Relaxed crystal structures

Rb2KInF6 (I4/m), relaxed in r2SCAN:
{"group": "I4/m", "cell": {"a": 6.349, "c": 9.264}, "sites": [["Rb", "4d", 0, 0.5, 0.25], ["K", "2a", 0, 0, 0], ["In", "2b", 0, 0, 0.5], ["F", "4e", 0, 0, 0.2749], ["F", "8h", 0.2146, 0.3398, 0]]}

RbLi2AcF6 (P4/mmm), relaxed in r2SCAN:
{"group": "P4/mmm", "cell": {"a": 3.972, "c": 8.003}, "sites": [["Ac", "1a", 0, 0, 0], ["Rb", "1b", 0, 0, 0.5], ["Li", "2h", 0.5, 0.5, 0.2638], ["F", "1c", 0.5, 0.5, 0], ["F", "1d", 0.5, 0.5, 0.5], ["F", "4i", 0, 0.5, 0.2127]]}

RbLi2LaF6 (P4/mmm), relaxed in r2SCAN:
{"group": "P4/mmm", "cell": {"a": 3.904, "c": 7.911}, "sites": [["La", "1a", 0, 0, 0], ["Rb", "1b", 0, 0, 0.5], ["Li", "2h", 0.5, 0.5, 0.2584], ["F", "1c", 0.5, 0.5, 0], ["F", "1d", 0.5, 0.5, 0.5], ["F", "4i", 0, 0.5, 0.207]]}

RbLi2AcF6 (P4/mmm), relaxed in r2SCAN:
{"group": "P4/mmm", "cell": {"a": 5.625, "c": 3.898}, "sites": [["Ac", "1a", 0, 0, 0], ["Rb", "1c", 0.5, 0.5, 0], ["Li", "2e", 0, 0.5, 0.5], ["F", "2f", 0, 0.5, 0], ["F", "4k", 0.2265, 0.2265, 0.5]]}

RbLi2AcF6 (Fm-3m), no spin, relaxed in r2SCAN:
{"group": "Fm-3m", "cell": {"a": 7.815}, "sites": [["Ac", "4a", 0, 0, 0], ["Rb", "4b", 0.5, 0.5, 0.5], ["Li", "8c", 0.25, 0.25, 0.25], ["F", "24d", 0, 0.25, 0.25]]}

RbLi2AcF6 (R32), no spin, relaxed in r2SCAN:
{"group": "R32", "cell": {"a": 5.598, "c": 13.505}, "sites": [["Ac", "3a", 0, 0, 0], ["Rb", "3b", 0, 0, 0.5], ["Li", "6c", 0, 0, 0.2496], ["F", "9d", 0.4495, 0, 0], ["F", "9e", 0.5165, 0, 0.5]]}

RbLi2AcF6 (P4/mmm), relaxed in PBEsol:
{"group": "P4/mmm", "cell": {"a": 5.614, "c": 3.871}, "sites": [["Ac", "1a", 0, 0, 0], ["Rb", "1c", 0.5, 0.5, 0], ["Li", "2e", 0, 0.5, 0.5], ["F", "2f", 0, 0.5, 0], ["F", "4k", 0.2255, 0.2255, 0.5]]}

Rb2LiLaF6 (Fm-3m), relaxed in r2SCAN:
{"group": "Fm-3m", "cell": {"a": 8.765}, "sites": [["Rb", "8c", 0.25, 0.25, 0.25], ["Li", "4b", 0.5, 0.5, 0.5], ["La", "4a", 0, 0, 0], ["F", "24e", 0.2632, 0, 0]]}
